Relaxed structures from a DFT study of one Ru atom on free-standing monolayer 1H-MoSe2 with two Se vacancies, one in each face and as close as they can be

They can include metastable forms and reference structures, such as a clean host or a free molecule. Learned potentials proposed many of the starting structures, and made any amorphous part.

A slab (Mo27RuSe52, net moment 4 μB), relaxed in r2SCAN+rVV10:
80
Lattice="14.8664 8.5831 0 -14.8664 8.5831 0 0 0 17" pbc="T T F"
Se -1.601 2.764 6.726
Se 1.599 2.764 6.726
Se -4.94 2.852 6.725
Se 4.938 2.852 6.725
Se -9.933 5.737 6.727
Se -6.61 5.724 6.727
Se -3.292 5.694 6.727
Se -0.001 5.689 6.735
Se 3.29 5.694 6.727
Se 6.607 5.724 6.727
Se 9.931 5.737 6.727
Se -11.671 8.581 6.709
Se -8.293 8.589 6.728
Se -4.957 8.584 6.73
Se -1.652 8.58 6.73
Se 1.649 8.58 6.73
Se 4.954 8.584 6.73
Se 8.291 8.589 6.728
Se 11.669 8.581 6.71
Se -6.606 11.447 6.727
Se 6.604 11.447 6.727
Se -3.285 11.47 6.729
Se -0.001 11.464 6.726
Se 3.282 11.47 6.729
Se -1.601 14.401 6.725
Se 1.598 14.402 6.725
Mo -6.603 3.811 8.381
Mo -3.283 3.776 8.382
Mo -0.001 3.76 8.387
Mo 3.281 3.776 8.382
Mo 6.6 3.811 8.381
Mo -11.596 6.702 8.386
Mo -8.274 6.68 8.381
Mo -4.949 6.666 8.382
Mo -1.65 6.66 8.384
Mo 1.647 6.66 8.384
Mo 4.946 6.666 8.382
Mo 8.271 6.68 8.381
Mo 11.593 6.701 8.386
Mo -13.359 9.434 8.383
Mo 13.356 9.435 8.383
Mo -9.964 9.536 8.38
Mo -6.622 9.537 8.382
Mo -3.3 9.549 8.383
Mo -0.001 9.545 8.384
Mo 3.297 9.549 8.383
Mo 6.619 9.537 8.382
Mo 9.962 9.536 8.38
Mo -4.947 12.41 8.381
Mo -1.63 12.441 8.381
Mo 1.627 12.441 8.381
Mo 4.944 12.41 8.381
Mo -0.001 15.446 8.384
Se -1.611 2.75 10.039
Se 1.609 2.749 10.039
Se 4.941 2.853 10.035
Se -9.929 5.734 10.037
Se -6.611 5.724 10.035
Se -3.295 5.693 10.037
Se -0.001 5.693 10.036
Se 3.293 5.693 10.037
Se 6.608 5.724 10.035
Se 9.926 5.734 10.037
Se -11.681 8.59 10.048
Se -8.292 8.589 10.034
Se -4.957 8.584 10.033
Se -1.653 8.581 10.037
Se 1.65 8.58 10.037
Se 4.955 8.584 10.033
Se 8.29 8.589 10.034
Se 11.679 8.59 10.048
Se -6.606 11.447 10.035
Se 6.604 11.447 10.035
Se 9.923 11.436 10.035
Se -3.285 11.47 10.035
Se -0.001 11.464 10.037
Se 3.283 11.47 10.035
Se -1.589 14.408 10.038
Se 1.587 14.408 10.038
Ru -0.001 17.155 10.291

A slab (Mo27RuSe52), relaxed in r2SCAN+rVV10:
80
Lattice="14.8664 8.5831 0 -14.8664 8.5831 0 0 0 17" pbc="T T F"
Se -11.422 8.543 6.721
Se 11.419 8.543 6.721
Se -6.592 5.728 6.838
Se -3.298 5.716 6.849
Se 3.295 5.717 6.849
Se 6.59 5.728 6.838
Se -8.171 8.58 6.824
Se -4.906 8.592 6.845
Se 4.904 8.592 6.845
Se 8.169 8.58 6.824
Se -6.581 11.459 6.838
Se 6.579 11.459 6.838
Se -1.679 2.825 6.864
Se 1.677 2.826 6.863
Se -9.911 5.734 6.871
Se -0.001 5.67 6.885
Se 9.908 5.734 6.871
Se -1.634 8.582 6.856
Se 1.631 8.582 6.856
Se -9.884 11.447 6.859
Se 9.882 11.447 6.859
Se -3.278 11.476 6.851
Se -0.001 11.492 6.89
Se 3.276 11.476 6.851
Se -1.615 14.418 6.89
Se 1.613 14.418 6.89
Mo -0.001 3.74 8.531
Mo -3.319 3.821 8.516
Mo 3.317 3.822 8.516
Mo 6.632 3.827 8.499
Mo -8.22 6.691 8.501
Mo -4.939 6.679 8.505
Mo -1.655 6.666 8.516
Mo 1.652 6.666 8.516
Mo 4.937 6.679 8.505
Mo 8.217 6.691 8.501
Mo -11.537 6.755 8.529
Mo 11.535 6.755 8.529
Mo -12.768 9.524 8.511
Mo -9.797 9.509 8.501
Mo -6.556 9.547 8.497
Mo -0.001 9.548 8.517
Mo 6.553 9.548 8.497
Mo 9.795 9.509 8.501
Mo 12.764 9.522 8.511
Mo -3.274 9.557 8.51
Mo 3.271 9.557 8.51
Mo -4.945 12.398 8.508
Mo 4.942 12.399 8.508
Mo 8.232 12.411 8.499
Mo -1.672 12.452 8.529
Mo 1.67 12.452 8.529
Mo -0.001 15.277 8.597
Ru -0.002 0.506 9.02
Se -9.866 11.443 10.147
Se 9.864 11.443 10.147
Se -1.696 2.808 10.206
Se 1.694 2.809 10.206
Se -9.887 5.73 10.153
Se -6.594 5.726 10.164
Se -3.308 5.723 10.175
Se -0.001 5.682 10.158
Se 3.306 5.723 10.175
Se 6.592 5.726 10.164
Se 9.884 5.729 10.153
Se -8.163 8.583 10.169
Se -4.917 8.592 10.161
Se -1.64 8.584 10.174
Se 1.638 8.584 10.174
Se 4.914 8.592 10.161
Se 8.16 8.583 10.169
Se -6.589 11.451 10.162
Se -3.295 11.465 10.18
Se -0.001 11.48 10.162
Se 3.292 11.465 10.18
Se 6.586 11.452 10.162
Se -1.646 14.384 10.213
Se 1.643 14.384 10.214
Se -11.372 8.562 10.279
Se 11.369 8.562 10.279

A slab (Mo27RuSe52), relaxed in r2SCAN+rVV10:
80
Lattice="14.8664 8.5831 0 -14.8664 8.5831 0 0 0 17" pbc="T T F"
Se -1.6 2.764 6.727
Se 1.598 2.764 6.717
Se -4.939 2.852 6.721
Se 4.937 2.851 6.72
Se -9.936 5.738 6.726
Se -6.61 5.723 6.723
Se -3.292 5.694 6.723
Se 0 5.69 6.728
Se 3.29 5.692 6.722
Se 6.608 5.723 6.721
Se 9.93 5.735 6.72
Se -11.673 8.583 6.71
Se -8.293 8.588 6.723
Se -4.956 8.584 6.725
Se -1.651 8.58 6.724
Se 1.65 8.58 6.724
Se 4.955 8.584 6.725
Se 8.292 8.589 6.724
Se 11.672 8.579 6.709
Se -6.607 11.446 6.721
Se 6.604 11.447 6.723
Se -3.283 11.47 6.724
Se -0.001 11.464 6.721
Se 3.284 11.469 6.722
Se -1.601 14.402 6.714
Se 1.594 14.402 6.726
Mo -6.602 3.811 8.377
Mo -3.282 3.777 8.378
Mo 0.003 3.764 8.383
Mo 3.279 3.774 8.377
Mo 6.6 3.811 8.375
Mo -11.601 6.705 8.382
Mo -8.274 6.68 8.377
Mo -4.948 6.666 8.377
Mo -1.649 6.661 8.378
Mo 1.648 6.661 8.378
Mo 4.947 6.665 8.376
Mo 8.272 6.679 8.375
Mo 11.593 6.697 8.382
Mo -13.361 9.444 8.381
Mo 13.361 9.431 8.381
Mo -9.962 9.536 8.377
Mo -6.622 9.536 8.376
Mo -3.299 9.549 8.377
Mo -0.001 9.545 8.378
Mo 3.298 9.549 8.377
Mo 6.62 9.536 8.377
Mo 9.963 9.535 8.376
Mo -4.947 12.409 8.375
Mo -1.629 12.444 8.376
Mo 1.629 12.438 8.377
Mo 4.944 12.409 8.377
Mo -0.014 15.445 8.381
Se -1.607 2.752 10.033
Se 1.608 2.752 10.04
Se -4.942 2.852 10.031
Se 4.942 2.853 10.031
Se -9.931 5.735 10.032
Se -6.61 5.724 10.031
Se -3.294 5.695 10.032
Se 0 5.696 10.032
Se 3.293 5.694 10.031
Se 6.609 5.723 10.03
Se 9.925 5.731 10.032
Se -11.679 8.595 10.043
Se -8.291 8.589 10.03
Se -4.957 8.585 10.028
Se -1.652 8.581 10.031
Se 1.651 8.581 10.031
Se 4.956 8.583 10.027
Se 8.291 8.588 10.028
Se 11.681 8.585 10.042
Se -6.606 11.446 10.03
Se 6.604 11.446 10.031
Se -3.285 11.471 10.029
Se -0.002 11.463 10.031
Se 3.284 11.468 10.031
Se -1.592 14.409 10.038
Se 1.582 14.403 10.032
Ru -0.014 17.154 10.291
